Relaxed structures: Fm-3m RbCl(100) on Fm-3m PbTe(100)

5 cells of RbCl(100) on 5 of PbTe(100), with [03-1] along [01-3]; the film is strained by −0.7% and −0.7% in the plane and +0.4% along its normal. The learned potential PET-MAD placed the film on the substrate, for up to three pairs of terminations. DFT then relaxed up to 6 Å on each side of the interface, with the rest of the substrate held and the rest of the film rigid, and the same atoms of each slab alone.

The interface (30 Cl, 35 Pb, 30 Rb and 35 Te atoms), relaxed in r2SCAN+rVV10:
130
Lattice="4.6017 9.2034 0 -9.2034 4.6017 0 0 0 53.76" pbc="T T F"
Te -2.306 2.303 7.158
Te -6.907 6.905 7.158
Te -2.306 6.905 7.158
Te 2.296 6.905 7.158
Te -2.306 11.506 7.158
Pb -0.006 0.011 7.308
Pb -4.607 4.613 7.308
Pb -0.006 4.613 7.308
Pb -4.607 9.214 7.308
Pb -0.006 9.214 7.308
Pb -2.298 2.302 10.28
Pb -6.9 6.903 10.28
Pb -2.298 6.903 10.28
Pb 2.304 6.903 10.28
Pb -2.298 11.505 10.28
Te -4.602 4.597 10.379
Te 0 4.597 10.379
Te -4.602 9.199 10.379
Te 0 9.199 10.379
Te -4.602 13.801 10.379
Pb 0 0 13.672
Te -2.301 2.301 13.672
Pb -4.602 4.602 13.672
Pb 0 4.602 13.672
Te -6.902 6.902 13.672
Te -2.301 6.902 13.672
Te 2.301 6.902 13.672
Pb -4.602 9.203 13.672
Pb 0 9.203 13.672
Te -2.301 11.504 13.672
Te 0 0 16.926
Pb -2.301 2.301 16.926
Te -4.602 4.602 16.926
Te 0 4.602 16.926
Pb -6.902 6.902 16.926
Pb -2.301 6.902 16.926
Pb 2.301 6.902 16.926
Te -4.602 9.203 16.926
Te 0 9.203 16.926
Pb -2.301 11.504 16.926
Pb 0 0 20.18
Te -2.301 2.301 20.18
Pb -4.602 4.602 20.18
Pb 0 4.602 20.18
Te -6.902 6.902 20.18
Te -2.301 6.902 20.18
Te 2.301 6.902 20.18
Pb -4.602 9.203 20.18
Pb 0 9.203 20.18
Te -2.301 11.504 20.18
Te -4.608 4.59 23.476
Te 0.001 4.583 23.462
Te -4.594 9.182 23.482
Te 0.006 9.194 23.483
Pb -2.296 11.483 23.486
Te -4.605 13.781 23.473
Pb -2.276 2.311 23.559
Pb -6.927 6.911 23.553
Pb -2.267 6.86 23.567
Pb 2.274 6.854 23.561
Pb -4.664 4.604 26.529
Pb -4.536 9.159 26.537
Pb 0.038 9.245 26.544
Pb -4.612 13.715 26.519
Te -2.301 11.483 26.643
Te -2.287 2.291 26.689
Pb 0.004 4.561 26.712
Te -6.908 6.891 26.686
Te -2.289 6.866 26.692
Te 2.288 6.876 26.688
Cl -0.007 4.438 29.819
Rb -0.482 1.205 30.163
Rb -3.226 4.896 30.153
Cl -6.426 5.311 30.249
Rb 0.454 7.646 30.15
Rb -5.992 8.55 30.173
Cl 0.876 10.834 30.249
Cl -2.802 8.138 30.297
Rb -2.315 11.325 30.312
Cl -5.503 11.806 30.281
Cl -0.463 1.205 33.439
Rb -0.011 4.4 33.424
Cl -3.203 4.849 33.436
Cl 0.442 7.593 33.437
Cl -6.023 8.544 33.449
Rb -6.436 5.313 33.476
Rb -2.784 8.087 33.495
Rb 0.905 10.824 33.473
Cl -2.31 11.304 33.542
Rb -5.529 11.771 33.484
Rb -0.468 1.178 36.748
Cl -0.008 4.4 36.748
Rb -3.229 4.86 36.748
Cl -6.451 5.32 36.748
Rb 0.452 7.621 36.748
Cl -2.769 8.081 36.748
Rb -5.99 8.541 36.748
Cl 0.912 10.842 36.748
Rb -2.309 11.302 36.748
Cl -5.53 11.762 36.748
Cl -0.468 1.178 40.038
Rb -0.008 4.4 40.038
Cl -3.229 4.86 40.038
Rb -6.451 5.32 40.038
Cl 0.452 7.621 40.038
Rb -2.769 8.081 40.038
Cl -5.99 8.541 40.038
Rb 0.912 10.842 40.038
Cl -2.309 11.302 40.038
Rb -5.53 11.762 40.038
Rb -0.458 1.185 43.328
Cl -0.001 4.405 43.339
Rb -3.219 4.866 43.328
Cl -6.444 5.326 43.339
Rb 0.462 7.627 43.328
Cl -2.763 8.087 43.339
Rb -5.98 8.547 43.328
Cl 0.919 10.848 43.339
Rb -2.299 11.309 43.328
Cl -5.523 11.768 43.339
Cl -0.467 1.182 46.594
Rb -0.006 4.402 46.591
Cl -3.228 4.863 46.594
Rb -6.448 5.322 46.591
Cl 0.454 7.624 46.594
Rb -2.767 8.084 46.591
Cl -5.989 8.545 46.594
Rb 0.915 10.845 46.591
Cl -2.307 11.306 46.594
Rb -5.528 11.765 46.591

The strained slab of Fm-3m RbCl(100) alone (30 Cl and 30 Rb atoms), relaxed in r2SCAN+rVV10:
60
Lattice="4.6017 9.2034 0 -9.2034 4.6017 0 0 0 30.24" pbc="T T F"
Rb -0.465 1.184 6.926
Cl -0.005 4.405 6.926
Rb -3.223 4.865 6.929
Cl -6.451 5.325 6.925
Rb 0.462 7.624 6.928
Cl -2.765 8.089 6.922
Rb -5.993 8.549 6.928
Cl 0.915 10.845 6.918
Rb -2.308 11.308 6.923
Cl -5.534 11.77 6.916
Cl -0.466 1.179 10.18
Rb 0.002 4.398 10.191
Cl -3.226 4.86 10.176
Rb -6.452 5.314 10.186
Cl 0.461 7.624 10.183
Rb -2.76 8.082 10.185
Cl -5.983 8.537 10.18
Rb 0.913 10.842 10.18
Cl -2.306 11.303 10.178
Rb -5.526 11.762 10.178
Rb -0.467 1.176 13.478
Cl -0.007 4.397 13.478
Rb -3.228 4.857 13.478
Cl -6.449 5.318 13.478
Rb 0.453 7.619 13.478
Cl -2.768 8.079 13.478
Rb -5.989 8.539 13.478
Cl 0.913 10.84 13.478
Rb -2.308 11.3 13.478
Cl -5.529 11.76 13.478
Cl -0.467 1.176 16.768
Rb -0.007 4.397 16.768
Cl -3.228 4.857 16.768
Rb -6.449 5.318 16.768
Cl 0.453 7.619 16.768
Rb -2.768 8.079 16.768
Cl -5.989 8.539 16.768
Rb 0.913 10.84 16.768
Cl -2.308 11.3 16.768
Rb -5.529 11.76 16.768
Rb -0.457 1.182 20.057
Cl 0 4.403 20.069
Rb -3.218 4.864 20.057
Cl -6.443 5.324 20.069
Rb 0.463 7.625 20.057
Cl -2.761 8.085 20.069
Rb -5.979 8.545 20.057
Cl 0.92 10.846 20.069
Rb -2.298 11.306 20.057
Cl -5.522 11.766 20.069
Cl -0.465 1.18 23.324
Rb -0.005 4.4 23.321
Cl -3.226 4.861 23.324
Rb -6.447 5.32 23.321
Cl 0.455 7.622 23.324
Rb -2.766 8.081 23.321
Cl -5.987 8.542 23.324
Rb 0.916 10.842 23.321
Cl -2.306 11.303 23.324
Rb -5.527 11.763 23.321
